Relaxed point defects in SBi4Te5 (R-3m)

Each is one defect in a periodic cell, named by the atoms that it adds and removes. Nearby atoms may have rearranged, and its site needn't be the most stable one. Unless it was free, the lattice is the bulk crystal's, which may come from another functional.

One interstitial Bi atom (Bi29S7Te35, charge +5), relaxed in r2SCAN+rVV10:
71
Lattice="-8.6465 -7.4881 0 2.1616 -11.2322 0 0 -2.496 20.6545" pbc="T T T"
S -2.034 -3.689 0.013
Bi -6.653 -6.211 1.503
Bi -2.173 -13.417 1.559
Bi 0.075 -9.991 1.644
Bi -4.26 -9.949 1.638
Bi -1.979 -6.429 1.551
Bi -0.179 -2.684 1.624
Bi -6.438 -13.713 1.665
Te -4.296 -4.932 3.023
Te -6.475 -16.212 3.42
Te -0.029 -12.462 3.416
Te -4.315 -12.434 3.417
Te -2.101 -8.767 3.407
Te -6.499 -8.743 3.423
Te -0.017 -5.056 3.429
Te -5.074 -8.23 5.772
Bi -4.201 -5.448 5.796
Te -6.541 -18.64 6.646
Te -4.31 -14.938 6.589
Te -6.514 -11.35 6.63
Te -2.152 -11.259 6.556
Te -0.09 -7.448 6.619
Te -1.92 -3.602 6.698
Bi -4.317 -10.133 8.312
Bi -0.093 -9.943 8.316
Bi -6.616 -13.713 8.44
Bi -2.082 -13.649 8.403
Bi -4.476 -17.447 8.519
Bi 0.142 -2.316 8.47
Bi -2.013 -6.118 8.582
Te -4.346 -12.4 10.295
Te -6.446 -16.272 10.368
Te 0.019 -12.462 10.443
Te 0.004 -4.967 10.379
Te -2.167 -16.148 10.461
Te -6.409 -8.692 10.453
Te -2.179 -8.686 10.461
Bi -6.448 -18.716 12.513
Bi -2.141 -11.175 12.505
Bi -4.276 -7.406 12.534
Bi -4.316 -14.964 12.558
Bi -0.052 -7.457 12.632
Bi -2.224 -3.659 12.558
Bi -6.43 -11.153 12.668
Te -4.339 -17.397 14.269
Te -6.481 -13.687 14.3
Te -2.19 -13.672 14.282
Te 0 -9.983 14.254
Te -4.295 -9.91 14.296
Te -2.158 -6.173 14.312
Te 0.005 -2.44 14.297
Te -6.47 -16.235 17.13
Te 0.006 -12.501 17.109
Te -2.151 -16.258 17.177
Te -4.316 -12.509 17.163
Te -6.426 -8.759 17.179
Te -2.138 -8.731 17.16
Te 0.047 -4.996 17.157
Bi -6.482 -18.747 18.847
Bi 0.022 -14.971 18.835
Bi -4.363 -14.981 18.88
Bi -2.163 -11.196 18.863
Bi -4.342 -7.524 18.913
Bi 0.051 -7.479 18.898
Bi -6.458 -11.277 18.954
S -4.356 -17.562 20.635
S -6.494 -13.724 20.618
S -2.168 -13.689 20.621
S -8.644 -9.975 20.606
S -4.273 -10.019 20.599
S 0.029 -9.991 20.596

One interstitial Bi atom (Bi29S7Te35, charge +3), relaxed in r2SCAN+rVV10:
71
Lattice="-8.6465 -7.4881 0 2.1616 -11.2322 0 0 -2.496 20.6545" pbc="T T T"
Bi -6.476 -6.232 1.358
Bi -6.447 -13.582 1.575
Bi -2.203 -13.635 1.569
Bi -0.028 -10.052 1.582
Bi -4.216 -9.979 1.574
Bi -2.053 -6.34 1.562
Bi -0.145 -2.539 1.561
Te -6.502 -8.775 3.231
Te -4.288 -4.961 3.236
Te -6.526 -16.173 3.253
Te -0.047 -12.475 3.381
Te -4.324 -12.426 3.382
Te -2.14 -8.741 3.379
Te -0.021 -4.975 3.356
Bi -6.471 -6.257 5.008
Te -6.463 -11.283 6.55
Te -2.134 -11.244 6.585
Te -0.009 -7.485 6.56
Te -2.108 -3.74 6.55
Te -6.53 -18.74 6.694
Te -4.287 -14.938 6.702
Te -4.264 -7.556 6.674
Bi -2.102 -6.166 8.343
Bi 0.057 -2.579 8.346
Bi -6.563 -13.726 8.352
Bi -2.019 -13.684 8.373
Bi -4.342 -10.119 8.366
Bi -0.086 -9.892 8.386
Bi -4.313 -17.472 8.654
Te -6.508 -16.209 10.429
Te -4.329 -12.509 10.394
Te 0.039 -12.476 10.391
Te -6.473 -8.775 10.436
Te -2.184 -8.712 10.392
Te -4.286 -4.98 10.433
Te 0.004 -4.99 10.379
Bi -2.159 -11.232 12.426
Bi -6.472 -18.725 12.507
Bi -4.321 -14.985 12.508
Bi -6.455 -11.267 12.533
Bi -4.334 -7.478 12.503
Bi -0.047 -7.503 12.54
Bi -2.149 -3.703 12.549
Te -4.341 -17.455 14.245
Te -2.169 -13.685 14.225
Te -4.313 -9.983 14.216
Te -0.024 -9.984 14.225
Te -6.499 -13.739 14.252
Te -2.19 -6.212 14.26
Te 0.017 -2.476 14.262
Te -6.491 -16.244 17.117
Te -2.164 -16.238 17.105
Te -4.328 -12.488 17.104
Te 0.009 -12.5 17.103
Te -6.473 -8.757 17.142
Te -2.162 -8.739 17.116
Te 0.009 -5.019 17.119
Bi -4.363 -14.974 18.828
Bi 0.004 -15.002 18.823
Bi -2.163 -11.211 18.818
Bi -6.506 -18.73 18.853
Bi -6.493 -11.25 18.86
Bi -4.335 -7.474 18.856
Bi -0.01 -7.497 18.875
S -4.334 -17.462 20.547
S -6.481 -13.756 20.574
S -2.168 -13.733 20.606
S -4.328 -9.989 20.55
S -0.021 -9.98 20.575
S -2.152 -6.224 20.579
S -0.012 -2.493 20.551

S in place of one Bi atom (Bi27S8Te35, charge +1), loosely relaxed in r2SCAN+rVV10:
70
Lattice="-8.6465 -7.4881 0 2.1616 -11.2322 0 0 -2.496 20.6545" pbc="T T T"
S -4.324 -15.008 0.013
S -6.462 -11.218 0.007
S -2.166 -11.234 0.003
S -8.635 -7.49 0.002
S -4.326 -7.489 0.014
S -0.023 -7.467 0.012
S -2.163 -3.746 0.004
Bi -6.476 -13.725 1.697
Bi -2.156 -13.723 1.695
Bi -4.312 -9.983 1.711
Bi 0.007 -9.981 1.696
Bi -6.476 -6.242 1.711
Bi -2.156 -6.232 1.714
Bi 0.009 -2.495 1.696
Te -6.494 -16.213 3.449
Te -0.007 -12.468 3.447
Te -4.326 -12.47 3.455
Te -6.488 -8.767 3.489
Te -2.132 -8.702 3.486
Te -4.369 -4.954 3.492
Te -0.003 -4.976 3.455
Te -6.446 -18.773 6.488
Te -2.11 -11.2 6.488
Te -4.309 -7.489 6.484
Te -2.197 -3.754 6.48
Te -4.601 -14.825 6.677
Te -6.458 -11.582 6.675
Te 0.296 -7.338 6.677
S -6.467 -13.731 8.237
Bi -0.018 -2.56 8.25
Bi -4.344 -17.506 8.279
Bi -2.184 -13.662 8.271
Bi -4.267 -9.992 8.258
Bi 0.082 -9.985 8.269
Bi -2.157 -6.198 8.266
Te -6.47 -16.095 10.22
Te -4.437 -12.525 10.215
Te 0.112 -5.061 10.222
Te 0.007 -12.487 10.262
Te -6.483 -8.736 10.279
Te -2.158 -8.748 10.293
Te -4.314 -4.987 10.297
Bi -6.471 -18.678 12.317
Bi -2.201 -11.248 12.33
Bi -2.125 -3.776 12.345
Bi -4.317 -14.97 12.389
Bi -6.496 -11.232 12.395
Bi -4.327 -7.489 12.369
Bi -0.004 -7.489 12.384
Te -4.349 -17.459 14.12
Te -6.498 -13.712 14.142
Te -2.126 -13.74 14.099
Te -4.331 -9.98 14.124
Te -0.045 -9.998 14.089
Te -2.173 -6.223 14.131
Te -0.009 -2.421 14.1
Te -6.485 -16.24 17.202
Te -2.156 -16.24 17.205
Te -4.308 -12.501 17.199
Te 0.002 -12.492 17.208
Te -2.152 -8.751 17.201
Te -6.474 -8.746 17.202
Te 0.006 -4.996 17.198
Bi -6.487 -18.728 18.961
Bi -4.33 -14.975 18.961
Bi -0.007 -14.98 18.961
Bi -6.492 -11.235 18.962
Bi -2.171 -11.235 18.969
Bi -4.328 -7.491 18.969
Bi -0.014 -7.492 18.961

Bi in place of one S atom (Bi29S6Te35, charge -1), loosely relaxed in r2SCAN+rVV10:
70
Lattice="-8.6465 -7.4881 0 2.1616 -11.2322 0 0 -2.496 20.6545" pbc="T T T"
S -2.165 -11.207 0.004
S -4.32 -7.507 0.001
S -0.004 -7.483 0.005
S -2.183 -3.73 0.01
Bi -0.002 -0.005 0
Bi -6.481 -13.756 1.709
Bi -2.136 -13.725 1.7
Bi -4.344 -9.982 1.687
Bi -2.159 -6.245 1.746
Bi -0.047 -9.945 1.769
Bi -6.421 -6.225 1.778
Bi -0.021 -2.558 1.784
Te -4.335 -12.469 3.446
Te -6.468 -16.205 3.494
Te -0.035 -12.458 3.497
Te -6.499 -8.749 3.486
Te -2.314 -8.68 3.529
Te 0.016 -5.134 3.542
Te -4.217 -4.884 3.544
Te -6.477 -18.735 6.507
Te -4.305 -14.988 6.505
Te -6.47 -11.245 6.501
Te -2.155 -11.238 6.508
Te -4.328 -7.49 6.512
Te 0.006 -7.52 6.508
Te -2.131 -3.753 6.5
Bi -6.48 -13.729 8.248
Bi -4.326 -17.472 8.265
Bi -2.149 -13.728 8.254
Bi -4.323 -9.982 8.257
Bi 0.005 -9.982 8.264
Bi -2.16 -6.239 8.251
Bi 0.005 -2.498 8.263
Te -6.49 -16.217 10.331
Te -2.163 -16.223 10.327
Te -4.321 -12.482 10.321
Te 0.004 -12.485 10.325
Te -6.491 -8.729 10.33
Te -2.166 -8.732 10.334
Te 0.004 -4.996 10.324
Bi -6.492 -18.716 12.393
Bi -4.326 -14.976 12.405
Bi -6.49 -11.233 12.392
Bi -2.165 -11.233 12.398
Bi -4.337 -7.487 12.401
Bi -0.006 -7.484 12.405
Bi -2.16 -3.743 12.39
Te -6.492 -13.695 14.147
Te -2.159 -13.723 14.143
Te -4.332 -9.975 14.148
Te -2.181 -6.227 14.15
Te -0.009 -2.48 14.147
Te -4.355 -17.462 14.155
Te -0.018 -9.966 14.154
Te -2.271 -16.337 17.11
Te -6.504 -16.087 17.116
Te -4.172 -12.54 17.128
Te 0.01 -12.476 17.169
Te -6.456 -8.769 17.159
Te -2.152 -8.752 17.207
Te -0.021 -5.019 17.159
Bi -6.465 -18.671 18.875
Bi -4.331 -14.983 18.908
Bi -0.068 -15.006 18.876
Bi -6.444 -11.289 18.884
Bi -2.14 -11.244 18.968
Bi -4.35 -7.506 18.951
Bi -0.004 -7.476 18.95
S -4.312 -17.488 20.646
S -6.485 -13.734 20.644

Bi in place of one Te atom (Bi65S16Te79, charge -1), relaxed in r2SCAN+rVV10:
160
Lattice="-17.293 0 0 -8.6465 -14.9762 0 -8.6465 4.9921 20.6545" pbc="T T T"
S -17.291 -14.972 0.005
S -23.776 -11.234 0.007
S -19.454 -11.232 0.005
S -15.13 -11.231 0.006
S -10.807 -11.233 0.007
S -21.611 -7.489 0.005
S -17.292 -7.487 0.005
S -12.97 -7.489 0.004
S -8.643 -7.489 0.001
S -19.45 -3.742 0.008
S -15.132 -3.742 0.007
S -10.806 -3.74 0.001
S -6.478 -3.74 0.004
S -17.291 0.001 0.009
S -12.969 0.003 0.006
S -4.32 0.003 0.009
Bi -23.772 -13.725 1.697
Bi -19.45 -13.725 1.699
Bi -15.13 -13.725 1.7
Bi -10.809 -13.724 1.698
Bi -21.613 -9.981 1.699
Bi -17.292 -9.982 1.698
Bi -12.97 -9.981 1.698
Bi -8.646 -9.969 1.691
Bi -19.453 -6.239 1.7
Bi -15.129 -6.24 1.698
Bi -10.806 -6.237 1.696
Bi -6.482 -6.237 1.696
Bi -17.29 -2.497 1.699
Bi -12.956 -2.5 1.693
Bi -8.643 -2.493 1.697
Bi -4.33 -2.499 1.696
Te -25.939 -12.465 3.448
Te -23.779 -8.726 3.445
Te -10.808 -8.725 3.445
Te -21.62 -4.989 3.449
Te -12.966 -4.99 3.449
Te -8.645 -4.988 3.447
Te -10.804 -1.246 3.45
Te -6.486 -1.245 3.45
Te -21.614 -12.476 3.451
Te -17.292 -12.475 3.453
Te -12.97 -12.475 3.452
Te -19.453 -8.732 3.451
Te -15.132 -8.733 3.451
Te -17.291 -4.99 3.451
Te -19.457 -1.246 3.454
Te -15.122 -1.248 3.451
Bi -17.287 0.001 6.197
Te -23.773 -11.211 6.49
Te -19.449 -11.229 6.517
Te -15.129 -11.23 6.518
Te -10.802 -11.21 6.489
Te -21.609 -7.489 6.525
Te -17.29 -7.488 6.517
Te -12.971 -7.489 6.523
Te -8.644 -7.49 6.513
Te -19.47 -3.755 6.49
Te -15.108 -3.753 6.49
Te -10.807 -3.741 6.513
Te -6.478 -3.741 6.515
Te -12.946 -0.007 6.491
Te -8.642 0.008 6.525
Te -4.339 -0.013 6.49
Bi -17.29 -2.401 8.112
Bi -19.374 1.203 8.11
Bi -15.202 1.207 8.116
Bi -25.935 -9.992 8.266
Bi -21.618 -9.994 8.272
Bi -17.289 -9.98 8.272
Bi -12.959 -9.995 8.272
Bi -23.778 -6.237 8.26
Bi -19.442 -6.226 8.273
Bi -15.137 -6.224 8.272
Bi -10.804 -6.236 8.261
Bi -21.604 -2.489 8.268
Bi -12.973 -2.486 8.265
Bi -8.643 -2.494 8.26
Bi -10.817 1.254 8.273
Bi -6.465 1.253 8.274
Te -21.6 -12.468 10.347
Te -28.096 -8.732 10.326
Te -23.779 -8.732 10.326
Te -19.453 -8.734 10.335
Te -15.129 -8.733 10.336
Te -25.938 -4.99 10.331
Te -21.619 -4.991 10.327
Te -12.964 -4.987 10.326
Te -6.485 -1.25 10.327
Te -19.448 -1.241 10.318
Te -15.136 -1.243 10.316
Te -10.805 -1.249 10.327
Te -17.295 2.488 10.315
Te -8.645 2.498 10.335
Te -12.984 -12.468 10.351
Te -17.294 -5.012 10.351
Bi -28.104 -11.242 12.37
Bi -23.779 -11.244 12.368
Bi -19.467 -11.238 12.389
Bi -15.121 -11.236 12.389
Bi -25.938 -7.491 12.403
Bi -21.607 -7.494 12.416
Bi -17.294 -7.475 12.39
Bi -12.979 -7.491 12.415
Bi -23.773 -3.741 12.403
Bi -19.444 -3.738 12.368
Bi -15.144 -3.739 12.368
Bi -10.809 -3.741 12.403
Bi -21.608 0.01 12.369
Bi -17.293 0.001 12.375
Bi -12.98 0.009 12.368
Bi -8.645 0.013 12.417
Te -30.252 -9.981 14.146
Te -25.94 -9.988 14.134
Te -21.631 -9.987 14.147
Te -17.295 -9.983 14.149
Te -28.099 -6.236 14.15
Te -19.46 -6.228 14.147
Te -15.127 -6.227 14.147
Te -21.608 -2.487 14.133
Te -17.292 -2.491 14.134
Te -12.977 -2.49 14.13
Te -23.771 1.245 14.147
Te -19.451 1.248 14.134
Te -15.136 1.249 14.134
Te -10.817 1.242 14.147
Te -23.779 -6.237 14.151
Te -25.938 -2.494 14.151
Te -28.096 -8.738 17.211
Te -23.775 -8.738 17.212
Te -19.452 -8.74 17.207
Te -15.131 -8.738 17.204
Te -25.935 -4.995 17.213
Te -21.614 -4.994 17.212
Te -17.288 -4.995 17.213
Te -12.965 -4.995 17.21
Te -23.774 -1.253 17.211
Te -19.449 -1.252 17.212
Te -15.124 -1.252 17.212
Te -10.804 -1.252 17.211
Te -21.611 2.492 17.211
Te -17.287 2.493 17.213
Te -12.965 2.491 17.212
Te -8.645 2.493 17.204
Bi -30.265 -7.49 18.957
Bi -25.938 -7.488 18.964
Bi -21.612 -7.49 18.961
Bi -17.292 -7.492 18.958
Bi -28.1 -3.745 18.963
Bi -23.777 -3.745 18.965
Bi -19.454 -3.746 18.962
Bi -15.127 -3.747 18.962
Bi -25.938 0.003 18.959
Bi -21.616 -0.001 18.962
Bi -17.289 0 18.965
Bi -12.964 -0.001 18.963
Bi -23.781 3.746 18.956
Bi -19.453 3.747 18.962
Bi -15.128 3.747 18.963
Bi -10.804 3.746 18.959
